Relaxed structures from a DFT study of an O vacancy in amorphous In-Ga-Zn oxide (In:Ga:Zn = 2:1:3)

They can include metastable forms and reference structures, such as a clean host or a free molecule. Learned potentials proposed many of the starting structures, and made any amorphous part.

A periodic cell (Ga12In24O89Zn36, charge +2), relaxed in r2SCAN:
161
Lattice="12.759 0 0 0 12.759 0 0 0 12.759" pbc="T T T"
Zn 9.292 10.062 0
Zn 4.705 3.252 0.067
O 8.742 8.183 0.102
O 7.174 4.806 0.214
Zn 9.42 0.495 0.331
O 1.223 2.853 0.357
Zn 1.084 11.524 0.471
O 6.063 0.617 0.619
O 3.623 4.861 0.566
Ga 12.037 9.077 0.614
Zn 10.832 5.773 0.735
Zn 12.105 2.531 0.863
O 0.958 9.662 0.928
O 10.953 10.538 0.925
Ga 8.263 3.631 1.095
In 1.476 4.825 1.184
O 5.899 7.221 1.227
Zn 6.732 11.56 1.234
Zn 2.389 1.433 1.307
Zn 2.331 8.43 1.324
O 5.296 10.124 1.304
O 12.147 4.52 1.467
Zn 5.583 5.363 1.499
O 11.321 7.625 1.518
O 1.014 0.174 1.716
O 9.456 4.871 1.875
O 5.339 3.396 1.983
Zn 9.381 8.043 1.975
O 1.612 6.748 2.144
O 9.335 12.68 2.129
In 5.983 1.445 2.514
Ga 10.193 11.136 2.507
O 8.021 2.493 2.568
Zn 5.539 8.544 2.554
Zn 4.267 11.003 2.597
O 11.561 2.053 2.719
O 9.023 9.777 2.84
O 3.62 1.402 2.945
Zn 9.724 1.532 3.04
Zn 12.589 7.368 2.978
O 3.454 8.553 2.997
O 5.899 12.075 3.019
Zn 12.72 0.525 3.293
O 1.826 4.064 3.377
O 4.421 5.668 3.401
Ga 2.95 6.738 3.42
In 3.836 3.563 3.458
In 11.796 4.107 3.507
Ga 8.861 5.468 3.552
O 9.118 7.233 3.701
O 2.857 11.268 3.744
O 0.314 8.998 3.937
O 11.361 11.693 3.883
O 7.193 4.891 4.095
O 12.154 6.035 4.225
Ga 2.898 0.289 4.26
O 6.348 8.271 4.309
Zn 6.013 6.357 4.396
O 6.276 1.589 4.625
O 9.773 4.248 4.657
In 8.411 8.973 4.738
In 2.244 9.435 4.676
O 1.274 0.972 4.823
In 7.902 2.963 4.809
Ga 12.024 10.147 4.88
O 9.402 1.365 4.992
O 2.373 7.102 5.13
In 6.114 12.143 5.07
O 7.983 11.153 5.188
O 12.325 3.322 5.308
In 1.566 3.158 5.601
O 3.733 3.222 5.572
In 9.838 12.082 5.591
O 4.078 0.135 5.71
O 10.395 9.824 5.681
Zn 10.969 2.137 5.916
In 0.481 6.422 5.921
O 0.522 10.964 5.924
Zn 3.494 5.812 6.298
O 5.296 6.346 6.3
O 5.49 10.345 6.296
Zn 10.183 4.989 6.432
Zn 0.588 0.101 6.535
In 5.274 1.941 6.482
Zn 5.758 8.358 6.473
O 11.382 0.361 6.707
O 2.744 9.57 6.672
O 7.084 3.191 6.802
O 7.823 8.601 6.833
O 1.876 5.034 6.906
O 12.688 8.236 7.013
Zn 6.614 5.111 7.059
In 3.768 11.294 7.138
O 6.386 0.043 7.199
O 11.716 5.718 7.214
In 7.403 10.752 7.259
O 8.511 5.505 7.431
O 0.77 2.208 7.473
O 10.461 3.191 7.517
Zn 10.416 9.727 7.701
In 0.916 9.933 7.749
O 9.335 11.451 7.651
O 2.013 12.311 8.02
Zn 8.615 3.558 8.154
Ga 11.812 7.182 8.28
Zn 8.392 7.274 8.257
O 4.47 1.73 8.424
Ga 12.065 3.024 8.472
O 5.325 8.166 8.537
In 2.355 1.658 8.678
O 11.82 10.799 8.716
In 10.695 12.658 8.675
O 10.23 8.024 8.758
O 5.826 4.951 8.899
Zn 5.574 0.098 8.972
Zn 1.757 5.06 8.973
O 7.047 10.424 9.223
O 4.282 11.16 9.219
Ga 4.946 6.559 9.329
O 11.42 1.658 9.638
Zn 4.764 3.378 9.56
O 0.284 6.812 9.555
Ga 5.407 9.681 9.596
O 0.163 4.073 9.655
O 3.13 6.351 9.651
O 1.635 9.675 9.696
O 2.843 3.462 9.818
O 8.721 3.421 10.056
O 9.27 0.357 10.243
O 8.001 6.87 10.334
In 2.147 11.6 10.29
O 1.623 0.94 10.492
In 7.98 11.53 10.642
Zn 11.631 10.437 10.658
O 6.181 0.084 10.762
In 7.223 4.823 10.825
O 9.666 10.038 10.816
Ga 9.772 2.086 10.858
Zn 12.402 5.426 10.911
In 1.207 8.053 10.941
In 9.898 7.768 10.958
Zn 12.511 0.79 11.15
O 5.814 3.186 11.184
O 5.439 6.33 11.157
O 5.742 9.339 11.361
O 0.185 11.664 11.441
Zn 2.19 2.621 11.454
O 10.708 5.945 11.61
O 11.973 8.675 11.552
Zn 6.827 1.62 11.793
In 3.393 6.172 11.767
O 1.237 5.992 12.034
Zn 4.589 0.074 12.141
In 6.779 7.67 12.149
O 2.97 8.226 12.226
O 3.191 11.457 12.153
O 11.057 1.538 12.273
Zn 4.198 9.793 12.42
O 3.597 1.701 12.541
O 8.567 2.231 12.521
O 8.186 11.627 12.721

A periodic cell (Ga12In24O89Zn36, charge +2), relaxed in HSE06:
161
Lattice="12.759 0 0 0 12.759 0 0 0 12.759" pbc="T T T"
Zn 9.292 10.059 0.012
Zn 4.695 3.246 0.069
O 8.739 8.179 0.11
O 7.144 4.773 0.21
Zn 9.414 0.495 0.318
O 1.22 2.866 0.349
O 3.621 4.874 0.542
Zn 0.817 11.522 0.547
O 6.066 0.635 0.621
Ga 12.015 9.032 0.616
Zn 10.83 5.758 0.738
Zn 12.109 2.535 0.88
O 0.919 9.655 0.947
O 10.967 10.521 0.939
Ga 8.25 3.627 1.099
In 1.478 4.831 1.171
O 5.913 7.217 1.222
Zn 6.709 11.572 1.22
Zn 2.37 1.419 1.299
Zn 2.315 8.438 1.316
O 5.285 10.13 1.304
O 12.155 4.527 1.483
Zn 5.553 5.363 1.483
O 11.314 7.605 1.54
O 0.949 0.206 1.718
O 9.424 4.884 1.858
O 5.302 3.388 1.998
Zn 9.374 8.034 1.989
O 1.614 6.751 2.139
O 9.393 12.691 2.113
In 5.965 1.452 2.515
Zn 5.539 8.543 2.543
Ga 10.201 11.135 2.515
O 8.008 2.492 2.568
Zn 4.26 11.027 2.591
O 11.558 2.08 2.741
O 9.037 9.776 2.849
O 3.596 1.391 2.942
Zn 9.719 1.543 3.046
Zn 12.597 7.371 2.995
O 3.445 8.558 2.992
O 5.89 12.091 3.023
Zn 12.712 0.56 3.331
O 1.807 4.057 3.339
O 4.402 5.661 3.414
Ga 2.947 6.748 3.412
In 3.8 3.555 3.453
In 11.872 4.109 3.524
Ga 8.88 5.457 3.556
O 9.115 7.225 3.716
O 2.843 11.274 3.74
O 11.351 11.69 3.902
O 0.312 9.01 3.956
O 7.218 4.889 4.113
O 12.187 6.031 4.243
Ga 2.901 0.289 4.275
O 6.364 8.261 4.296
Zn 6.014 6.343 4.392
O 6.274 1.588 4.619
O 9.795 4.241 4.652
In 8.415 8.973 4.736
In 2.241 9.445 4.658
O 1.282 0.968 4.842
In 7.895 2.962 4.806
Ga 12.02 10.154 4.899
O 9.392 1.369 4.994
O 2.364 7.114 5.118
In 6.127 12.141 5.065
O 7.992 11.158 5.183
O 12.354 3.307 5.321
O 3.713 3.163 5.547
In 1.578 3.149 5.646
In 9.835 12.091 5.593
O 4.09 0.111 5.708
O 10.393 9.826 5.689
Zn 10.953 2.155 5.916
In 0.488 6.439 5.938
O 0.499 10.973 5.954
Zn 3.489 5.874 6.291
O 5.307 6.344 6.298
O 5.507 10.346 6.288
Zn 10.191 4.998 6.428
Zn 0.58 0.105 6.549
In 5.279 1.921 6.471
Zn 5.79 8.356 6.463
O 2.729 9.59 6.644
O 11.368 0.375 6.71
O 7.078 3.182 6.791
O 7.841 8.613 6.825
O 1.888 5.046 6.893
O 12.708 8.248 7.032
Zn 6.612 5.096 7.066
In 3.78 11.277 7.131
O 6.404 0.042 7.177
O 11.714 5.756 7.206
In 7.409 10.759 7.249
O 8.512 5.502 7.43
O 0.791 2.2 7.496
O 10.476 3.21 7.52
O 9.332 11.47 7.639
Zn 10.414 9.739 7.703
In 0.924 9.948 7.752
O 2.028 12.296 8.034
Zn 8.627 3.568 8.157
Zn 8.416 7.271 8.246
Ga 11.82 7.199 8.289
O 4.474 1.717 8.404
Ga 12.075 3.018 8.474
O 5.349 8.151 8.54
In 2.372 1.621 8.685
O 11.806 10.817 8.722
In 10.688 12.663 8.666
O 10.235 8.027 8.772
O 5.835 4.946 8.911
Zn 5.586 0.079 8.957
Zn 1.779 5.033 8.967
O 7.083 10.432 9.216
O 4.332 11.141 9.171
Ga 4.963 6.554 9.34
O 11.409 1.658 9.623
Zn 4.766 3.364 9.55
O 0.158 4.091 9.637
O 3.151 6.328 9.649
O 0.29 6.836 9.561
Ga 5.448 9.676 9.579
O 1.609 9.695 9.702
O 2.842 3.426 9.803
O 8.706 3.407 10.062
O 9.298 0.341 10.263
In 2.121 11.596 10.332
O 8.001 6.844 10.36
O 1.609 0.925 10.485
In 7.995 11.529 10.645
O 6.224 0.094 10.741
Zn 11.616 10.421 10.652
In 7.209 4.809 10.834
O 9.657 10.015 10.833
Ga 9.773 2.087 10.86
Zn 12.411 5.444 10.901
In 1.202 8.067 10.941
In 9.882 7.756 10.968
Zn 12.495 0.804 11.134
O 5.804 3.18 11.181
O 5.435 6.331 11.165
O 5.769 9.311 11.341
Zn 2.188 2.602 11.45
O 0.144 11.674 11.455
O 10.72 5.959 11.614
O 11.976 8.668 11.556
Zn 6.839 1.629 11.784
In 3.389 6.191 11.759
O 1.246 6.003 12.033
Zn 4.614 0.094 12.108
In 6.785 7.656 12.149
O 3.284 11.454 12.061
O 2.956 8.237 12.217
O 11.061 1.568 12.264
Zn 4.227 9.79 12.389
O 3.588 1.696 12.543
O 8.572 2.233 12.524
O 8.182 11.619 12.721

A periodic cell (Ga12In24O89Zn36, charge +2), relaxed in r2SCAN:
161
Lattice="12.759 0 0 0 12.759 0 0 0 12.759" pbc="T T T"
Zn 9.279 10.046 0.009
Zn 4.702 3.326 0.085
O 8.724 8.166 0.109
O 7.262 4.728 0.229
Zn 9.429 0.425 0.346
O 1.186 2.806 0.269
O 3.488 4.801 0.523
Zn 1.078 11.503 0.464
O 6.059 0.588 0.604
Ga 12.031 9.064 0.6
Zn 10.835 5.766 0.676
Zn 12.105 2.47 0.838
O 0.951 9.646 0.91
O 10.944 10.521 0.927
In 1.429 4.828 1.046
Ga 8.378 3.545 1.063
Zn 2.356 1.415 1.241
Zn 6.702 11.521 1.232
O 5.929 7.098 1.297
Zn 2.312 8.407 1.308
O 5.301 10.043 1.298
O 12.143 4.49 1.366
O 11.316 7.603 1.494
O 0.982 0.167 1.687
O 9.519 4.831 1.825
Zn 6.094 5.247 1.788
O 5.275 3.412 2.012
Zn 9.394 8.04 1.977
O 1.576 6.723 2.127
O 9.354 12.676 2.154
In 5.892 1.417 2.477
O 8.014 2.464 2.542
Ga 10.188 11.119 2.514
Zn 5.544 8.485 2.557
Zn 4.23 10.911 2.583
O 11.584 2.043 2.713
O 9.007 9.766 2.831
O 3.564 1.384 2.902
Zn 12.544 7.345 2.987
O 3.448 8.54 2.973
O 5.83 12.02 2.98
Zn 9.738 1.544 3.056
Zn 12.698 0.475 3.28
O 1.637 3.957 3.276
In 3.682 3.543 3.389
In 12.128 4.049 3.426
Ga 2.885 6.773 3.421
Ga 8.898 5.466 3.464
O 7.097 4.994 3.626
O 9.17 7.222 3.708
O 2.803 11.243 3.7
O 4.207 5.591 3.801
O 0.264 8.998 3.901
O 11.349 11.681 3.89
Ga 2.857 0.264 4.226
O 12.133 5.986 4.228
O 6.353 8.25 4.31
Zn 5.999 6.336 4.449
O 6.245 1.501 4.546
In 7.801 2.97 4.717
O 9.563 4.241 4.691
In 8.402 8.96 4.734
In 2.186 9.446 4.686
O 1.235 0.946 4.809
Ga 11.991 10.124 4.884
O 9.355 1.369 4.989
In 6.092 12.106 5.025
O 2.289 7.19 5.12
O 7.967 11.139 5.166
O 12.265 3.342 5.335
O 3.612 3.138 5.495
In 9.808 12.097 5.574
O 4.043 0.102 5.67
In 1.507 3.107 5.669
O 10.361 9.822 5.677
Zn 10.883 2.163 5.915
In 0.475 6.44 5.928
O 0.509 10.945 5.904
Zn 3.531 5.732 6.067
Zn 10.26 5.012 6.274
O 5.33 6.354 6.339
O 5.477 10.321 6.281
In 5.197 1.93 6.387
Zn 0.561 0.075 6.521
O 6.793 3.303 6.512
Zn 5.74 8.348 6.486
O 11.36 0.382 6.695
O 2.731 9.581 6.674
O 1.896 5.03 6.84
O 7.81 8.61 6.832
O 12.65 8.28 6.98
Zn 6.635 5.091 7.131
In 3.777 11.286 7.136
O 6.356 0.017 7.158
O 11.678 5.769 7.193
In 7.385 10.762 7.244
O 8.551 5.558 7.437
O 0.785 2.152 7.491
O 10.545 3.236 7.55
O 9.318 11.469 7.635
Zn 10.397 9.751 7.691
In 0.913 9.943 7.75
O 2.007 12.285 8.006
Ga 11.784 7.233 8.258
Zn 8.349 7.34 8.277
O 4.49 1.72 8.384
Ga 12.129 2.986 8.492
Zn 9.073 4.049 8.475
O 5.343 8.163 8.561
In 2.396 1.609 8.671
O 11.81 10.812 8.707
In 10.686 12.67 8.66
O 10.207 8.06 8.758
Zn 5.601 0.111 8.942
Zn 1.815 5.058 8.923
O 5.862 4.951 8.954
O 7.056 10.423 9.216
O 4.287 11.155 9.223
Ga 4.953 6.557 9.339
Zn 4.795 3.351 9.543
O 0.282 6.845 9.497
O 0.214 4.093 9.623
Ga 5.419 9.683 9.607
O 11.449 1.645 9.658
O 3.148 6.335 9.672
O 1.641 9.664 9.688
O 2.87 3.44 9.767
O 9.265 0.357 10.222
O 8.828 3.495 10.216
O 7.995 6.871 10.326
In 2.168 11.576 10.288
O 1.663 0.914 10.488
Zn 11.626 10.439 10.648
In 7.976 11.531 10.643
O 6.184 0.093 10.741
Zn 12.397 5.455 10.836
O 9.658 10.045 10.826
Ga 9.807 2.041 10.895
In 7.197 4.843 10.866
In 9.881 7.784 10.95
In 1.203 8.048 10.925
Zn 12.553 0.769 11.152
O 5.819 3.19 11.197
O 5.45 6.338 11.185
Zn 2.231 2.627 11.416
O 5.757 9.342 11.375
O 0.201 11.642 11.428
O 11.962 8.676 11.536
O 10.709 5.957 11.554
Zn 6.814 1.616 11.804
In 3.413 6.184 11.792
O 1.212 6.05 11.976
Zn 4.581 0.087 12.118
In 6.75 7.673 12.208
O 2.979 8.23 12.222
O 3.198 11.457 12.161
O 11.066 1.456 12.28
Zn 4.195 9.793 12.414
O 3.624 1.728 12.536
O 8.586 2.145 12.52
O 8.167 11.603 12.729

A periodic cell (Ga12In24O89Zn36, charge +2), relaxed in HSE06:
161
Lattice="12.759 0 0 0 12.759 0 0 0 12.759" pbc="T T T"
Zn 9.274 10.045 0.016
Zn 4.697 3.33 0.084
O 8.718 8.166 0.116
O 1.171 2.804 0.237
O 7.248 4.696 0.226
Zn 9.423 0.422 0.349
O 3.481 4.809 0.464
Zn 0.953 11.5 0.504
O 6.053 0.599 0.615
Ga 12.014 9.045 0.608
Zn 10.834 5.76 0.681
Zn 12.097 2.484 0.836
O 0.925 9.641 0.93
O 10.938 10.506 0.945
In 1.439 4.825 1.014
Ga 8.373 3.536 1.071
Zn 2.34 1.429 1.243
Zn 6.683 11.53 1.228
O 5.939 7.099 1.284
Zn 2.301 8.407 1.297
O 5.288 10.051 1.299
O 12.152 4.497 1.358
O 11.309 7.597 1.509
O 0.968 0.176 1.697
O 9.499 4.835 1.819
Zn 6.107 5.246 1.783
O 5.246 3.411 2.025
Zn 9.391 8.039 1.993
O 1.58 6.725 2.112
O 9.389 12.685 2.155
In 5.86 1.419 2.482
Zn 5.546 8.483 2.544
Ga 10.186 11.118 2.527
O 8.01 2.466 2.551
Zn 4.228 10.923 2.591
O 11.591 2.062 2.719
O 9.012 9.765 2.845
O 3.556 1.375 2.908
Zn 12.555 7.343 2.991
O 3.44 8.539 2.971
O 5.824 12.025 2.99
Zn 9.744 1.553 3.066
O 1.665 3.96 3.128
Zn 12.701 0.498 3.297
In 3.668 3.537 3.4
In 12.229 4.041 3.408
Ga 2.871 6.779 3.414
Ga 8.891 5.458 3.464
O 7.087 5.006 3.609
O 9.162 7.213 3.723
O 2.799 11.243 3.713
O 4.169 5.586 3.844
O 0.255 9.002 3.916
O 11.336 11.677 3.908
Ga 2.864 0.264 4.241
O 12.182 5.962 4.221
O 6.363 8.249 4.3
O 6.242 1.493 4.537
Zn 5.99 6.336 4.451
In 7.789 2.961 4.71
O 9.518 4.248 4.719
In 8.402 8.961 4.736
In 2.174 9.451 4.673
O 1.243 0.934 4.827
Ga 11.979 10.123 4.897
O 9.361 1.378 4.996
In 6.107 12.104 5.025
O 2.265 7.203 5.109
O 7.978 11.148 5.167
O 12.316 3.322 5.311
O 3.577 3.067 5.475
In 9.808 12.111 5.578
O 4.056 0.08 5.673
O 10.355 9.817 5.683
In 1.516 3.085 5.753
Zn 10.888 2.19 5.915
In 0.469 6.444 5.934
O 0.485 10.938 5.926
Zn 3.52 5.803 6.051
Zn 10.22 5.046 6.284
O 5.339 6.36 6.345
O 5.495 10.327 6.284
In 5.195 1.905 6.377
Zn 0.552 0.059 6.524
O 6.749 3.305 6.471
Zn 5.768 8.351 6.486
O 2.72 9.593 6.649
O 11.354 0.398 6.7
O 1.904 5.038 6.826
O 7.825 8.624 6.83
O 12.665 8.282 6.991
O 6.377 0.021 7.143
Zn 6.627 5.071 7.143
In 3.784 11.267 7.128
O 11.658 5.808 7.169
In 7.395 10.773 7.237
O 0.8 2.142 7.531
O 8.541 5.548 7.467
O 10.575 3.257 7.555
O 9.321 11.486 7.621
Zn 10.396 9.763 7.693
In 0.921 9.941 7.749
O 2.021 12.269 8.007
Ga 11.785 7.247 8.259
Zn 8.365 7.341 8.277
O 4.495 1.704 8.368
Ga 12.139 2.977 8.513
Zn 9.109 4.047 8.5
O 5.368 8.156 8.57
In 2.417 1.565 8.678
O 11.801 10.828 8.713
In 10.682 12.675 8.651
O 10.209 8.065 8.769
Zn 5.614 0.094 8.932
Zn 1.839 5.032 8.922
O 5.871 4.945 8.969
O 7.072 10.45 9.21
O 4.313 11.14 9.191
Ga 4.973 6.553 9.346
Zn 4.798 3.337 9.539
O 0.275 6.872 9.501
O 0.21 4.116 9.612
Ga 5.448 9.685 9.596
O 11.442 1.639 9.655
O 2.871 3.403 9.745
O 3.171 6.313 9.661
O 1.618 9.674 9.688
O 9.277 0.349 10.221
O 8.831 3.491 10.233
In 2.152 11.563 10.311
O 7.996 6.856 10.352
O 1.662 0.89 10.479
Zn 11.617 10.43 10.645
In 7.986 11.536 10.648
O 6.206 0.098 10.733
Zn 12.403 5.478 10.831
O 9.649 10.033 10.837
Ga 9.804 2.033 10.903
In 7.189 4.834 10.876
In 1.187 8.061 10.928
In 9.869 7.781 10.96
Zn 12.548 0.772 11.149
O 5.82 3.186 11.194
O 5.452 6.343 11.188
Zn 2.237 2.606 11.406
O 5.775 9.326 11.36
O 0.183 11.644 11.441
O 11.962 8.679 11.547
O 10.715 5.977 11.557
Zn 6.818 1.618 11.806
In 3.411 6.21 11.773
O 1.219 6.073 11.966
Zn 4.588 0.103 12.104
O 3.247 11.453 12.106
In 6.756 7.668 12.202
O 2.966 8.243 12.207
O 11.063 1.465 12.275
Zn 4.215 9.792 12.394
O 3.62 1.729 12.541
O 8.588 2.141 12.528
O 8.161 11.601 12.73

A periodic cell (Ga12In24O89Zn36, charge +2), relaxed in r2SCAN:
161
Lattice="12.759 0 0 0 12.759 0 0 0 12.759" pbc="T T T"
O 7.519 4.668 0.117
O 3.288 2.148 0.176
Zn 4.676 3.521 0.171
O 5.596 0.447 0.419
O 3.412 4.935 0.632
Zn 1.261 11.554 0.585
Zn 8.463 0.31 0.702
Ga 8.614 3.354 0.714
Zn 10.824 5.892 0.662
Ga 12.048 9.214 0.662
Zn 11.798 2.732 0.787
Zn 6.258 11.356 0.881
O 10.872 10.616 0.964
In 1.327 5.006 1.13
O 0.937 9.754 1.124
O 6.118 7.025 1.238
O 5.184 9.831 1.306
Zn 2.255 8.456 1.401
O 12.034 4.613 1.512
O 11.411 7.717 1.498
Zn 1.909 1.865 1.577
Zn 6.519 5.2 1.731
Zn 9.399 7.967 1.817
O 1.116 0.158 1.883
O 9.291 6.022 1.883
O 5.439 3.387 1.996
O 1.564 6.786 2.246
O 9.143 12.543 2.326
In 5.588 1.258 2.372
O 8.481 2.677 2.4
Zn 5.698 8.359 2.529
Ga 10.118 11.023 2.601
O 11.618 2.037 2.662
O 1.732 3.58 2.676
Zn 4.183 10.648 2.711
O 5.741 11.907 2.883
O 3.567 1.408 2.988
O 3.462 8.584 3.04
O 9.207 9.475 2.991
Zn 9.847 1.412 3.072
Zn 12.488 7.386 3.057
Zn 12.677 0.453 3.343
In 3.751 3.617 3.266
Ga 2.909 6.858 3.503
In 11.773 4.046 3.561
O 7.17 5.029 3.643
Ga 8.915 5.695 3.603
O 4.181 5.614 3.839
O 2.802 11.18 3.818
O 11.291 11.685 3.929
O 0.188 9.004 4
Ga 2.851 0.217 4.209
O 12.267 5.949 4.248
O 6.365 1.476 4.328
O 6.463 8.192 4.276
In 7.894 3.006 4.51
Zn 5.995 6.301 4.494
O 9.749 4.3 4.555
O 1.262 0.922 4.845
O 9.286 7.028 4.788
In 2.095 9.437 4.805
In 8.468 8.943 4.91
In 6.165 12.088 4.916
O 9.45 1.454 5.023
Ga 11.948 10.16 4.975
O 2.277 7.186 5.197
O 8.047 11.15 5.199
O 3.636 3.25 5.387
O 12.373 3.294 5.357
O 4.093 0.135 5.632
In 1.586 3.025 5.723
In 9.824 12.185 5.703
O 10.374 9.947 5.885
O 0.562 10.904 5.934
In 0.467 6.358 6.018
Zn 10.934 2.251 6.077
Zn 3.551 5.689 6.073
Zn 9.972 5.776 6.09
In 5.252 1.964 6.197
O 5.525 10.336 6.238
O 6.789 3.385 6.255
O 5.339 6.368 6.362
Zn 5.733 8.364 6.533
Zn 0.657 0.036 6.559
O 11.469 0.377 6.683
O 2.779 9.556 6.753
O 1.913 5.001 6.882
O 7.76 8.675 6.938
O 6.441 0.063 6.982
O 12.695 8.215 7.015
Zn 6.672 5.061 7.137
In 3.827 11.288 7.088
O 11.505 5.751 7.204
In 7.405 10.834 7.277
O 1.008 2.131 7.511
O 8.545 5.591 7.537
In 0.944 9.891 7.797
Zn 10.382 9.896 7.892
O 9.325 11.654 7.869
O 10.673 2.793 7.957
O 2.069 12.236 8.022
O 4.565 1.833 8.236
Ga 11.724 7.233 8.26
Zn 9.386 4.107 8.397
Zn 8.268 7.419 8.369
O 5.331 8.208 8.579
In 10.964 0.048 8.718
In 2.533 1.49 8.745
Ga 12.38 2.792 8.657
O 11.929 10.826 8.74
Zn 5.664 0.231 8.755
O 10.185 8.124 8.786
O 5.809 5.005 8.917
Zn 1.82 5.052 8.936
O 4.402 11.212 9.19
Ga 4.907 6.612 9.338
O 7.199 10.358 9.257
Zn 4.754 3.419 9.465
O 0.195 6.841 9.527
O 12.411 1.221 9.636
Ga 5.516 9.743 9.612
O 0.239 4.122 9.665
O 3.108 6.356 9.707
O 1.713 9.583 9.723
O 2.836 3.43 9.761
O 8.587 3.549 10.048
O 6.733 0.349 10.243
O 7.971 6.963 10.339
In 2.339 11.445 10.288
O 9.746 0.547 10.403
In 8.271 11.732 10.392
O 2.53 0.744 10.685
Zn 11.787 10.6 10.709
In 7.128 4.892 10.796
Zn 12.297 5.421 10.833
O 9.818 10.262 10.776
In 9.915 7.918 10.943
Ga 9.338 2.206 11.049
In 1.133 8.003 10.952
O 5.609 3.291 11.229
O 5.429 6.356 11.181
Zn 0.319 0.857 11.383
Zn 2.186 2.823 11.446
O 5.645 9.317 11.373
O 0.403 11.718 11.51
Zn 6.281 1.521 11.623
O 10.691 6.088 11.55
O 12.005 8.81 11.594
In 3.396 6.196 11.814
O 1.15 5.967 11.989
In 6.793 7.73 12.135
O 2.841 8.183 12.295
O 3.106 11.335 12.333
Zn 3.745 0.38 12.406
O 8.048 1.815 12.431
Zn 4.097 9.681 12.42
O 0.623 2.368 12.54
O 10.22 3.064 12.502
O 7.852 11.48 12.562
O 8.74 8.368 12.734
Zn 9.292 10.235 12.678

A periodic cell (Ga12In24O89Zn36, charge +2), relaxed in HSE06:
161
Lattice="12.759 0 0 0 12.759 0 0 0 12.759" pbc="T T T"
O 7.526 4.641 0.121
O 3.308 2.115 0.166
Zn 4.672 3.512 0.183
O 5.606 0.451 0.45
O 3.383 4.919 0.538
Zn 1.246 11.547 0.572
Zn 8.473 0.293 0.702
Ga 8.626 3.335 0.715
Zn 10.833 5.902 0.675
Ga 12.032 9.219 0.679
Zn 11.819 2.744 0.787
Zn 6.257 11.361 0.913
O 10.854 10.61 0.982
In 1.339 5.021 1.119
O 0.93 9.743 1.109
O 6.148 7.027 1.222
O 5.171 9.839 1.309
Zn 2.251 8.45 1.391
O 12.055 4.62 1.518
O 11.408 7.725 1.518
Zn 1.923 1.86 1.564
Zn 6.548 5.202 1.73
Zn 9.392 7.969 1.814
O 1.106 0.161 1.861
O 9.292 6.025 1.891
O 5.411 3.384 2.016
O 1.576 6.783 2.244
O 9.154 12.55 2.33
In 5.557 1.254 2.391
O 8.493 2.69 2.408
Zn 5.718 8.36 2.506
O 1.764 3.588 2.632
Ga 10.104 11.023 2.615
O 11.622 2.05 2.665
Zn 4.184 10.636 2.743
O 5.729 11.905 2.911
O 3.557 1.394 3.002
O 3.453 8.589 3.036
O 9.188 9.478 2.993
Zn 9.853 1.419 3.078
Zn 12.498 7.389 3.066
Zn 12.694 0.469 3.336
In 3.743 3.608 3.292
Ga 2.903 6.874 3.51
In 11.778 4.051 3.562
O 7.172 5.033 3.647
Ga 8.915 5.692 3.605
O 2.796 11.18 3.842
O 4.15 5.612 3.866
O 11.28 11.681 3.936
O 0.184 9.014 4.008
Ga 2.86 0.214 4.237
O 12.295 5.939 4.249
O 6.364 1.471 4.323
O 6.469 8.187 4.261
In 7.892 2.999 4.503
O 9.754 4.301 4.549
Zn 5.986 6.302 4.495
O 9.28 7.029 4.783
In 2.075 9.453 4.811
O 1.268 0.913 4.857
In 8.465 8.94 4.908
In 6.176 12.091 4.927
O 9.447 1.455 5.024
Ga 11.939 10.166 4.979
O 2.262 7.213 5.196
O 8.05 11.154 5.199
O 12.392 3.276 5.333
O 3.619 3.186 5.379
O 4.109 0.119 5.646
In 1.586 3.018 5.748
In 9.821 12.191 5.703
O 10.368 9.943 5.878
In 0.464 6.367 6.019
O 0.544 10.898 5.951
Zn 10.935 2.257 6.075
Zn 3.538 5.761 6.074
Zn 9.965 5.777 6.089
In 5.257 1.953 6.194
O 6.778 3.378 6.23
O 5.533 10.343 6.252
O 5.348 6.371 6.368
Zn 5.757 8.366 6.544
Zn 0.647 0.03 6.563
O 11.458 0.381 6.691
O 2.762 9.574 6.748
O 1.916 5.012 6.855
O 7.774 8.684 6.936
O 6.459 0.066 6.978
O 12.706 8.219 7.023
Zn 6.671 5.04 7.139
In 3.829 11.277 7.091
O 11.51 5.786 7.19
In 7.414 10.838 7.269
O 1.018 2.138 7.534
O 8.545 5.583 7.535
In 0.939 9.889 7.802
O 9.327 11.657 7.838
O 10.683 2.832 7.937
Zn 10.38 9.9 7.885
O 2.08 12.242 8.017
O 4.575 1.828 8.227
Ga 11.729 7.247 8.264
Zn 9.373 4.102 8.418
Zn 8.287 7.409 8.367
O 5.347 8.2 8.587
In 10.943 0.043 8.711
Zn 5.684 0.231 8.749
In 2.555 1.482 8.734
Ga 12.375 2.798 8.659
O 11.919 10.836 8.739
O 10.187 8.125 8.799
Zn 1.848 5.019 8.915
O 5.829 4.994 8.927
O 7.188 10.39 9.244
O 4.395 11.197 9.178
Ga 4.932 6.601 9.337
Zn 4.764 3.408 9.474
O 0.179 6.89 9.549
O 12.345 1.241 9.642
O 0.235 4.153 9.628
Ga 5.521 9.744 9.604
O 3.136 6.324 9.674
O 1.687 9.598 9.728
O 2.844 3.405 9.753
O 8.586 3.546 10.068
O 6.699 0.32 10.274
In 2.329 11.448 10.282
O 9.706 0.544 10.373
O 7.973 6.946 10.35
In 8.248 11.728 10.416
O 2.512 0.736 10.662
Zn 11.773 10.605 10.706
In 7.124 4.879 10.812
Zn 12.319 5.443 10.827
O 9.8 10.272 10.773
In 9.914 7.901 10.948
In 1.101 8.039 10.976
Ga 9.341 2.197 11.053
O 5.617 3.284 11.238
O 5.429 6.354 11.18
Zn 0.319 0.863 11.357
Zn 2.212 2.802 11.45
O 5.655 9.305 11.361
O 0.396 11.724 11.503
Zn 6.296 1.52 11.643
O 10.704 6.095 11.56
O 11.982 8.826 11.613
In 3.378 6.216 11.77
O 1.141 6.011 11.995
In 6.797 7.724 12.118
O 2.838 8.19 12.277
O 3.106 11.326 12.305
Zn 3.761 0.354 12.406
O 8.063 1.801 12.437
Zn 4.111 9.679 12.409
O 0.629 2.371 12.52
O 10.225 3.037 12.507
O 7.848 11.468 12.579
O 8.739 8.36 12.722
Zn 9.291 10.224 12.67
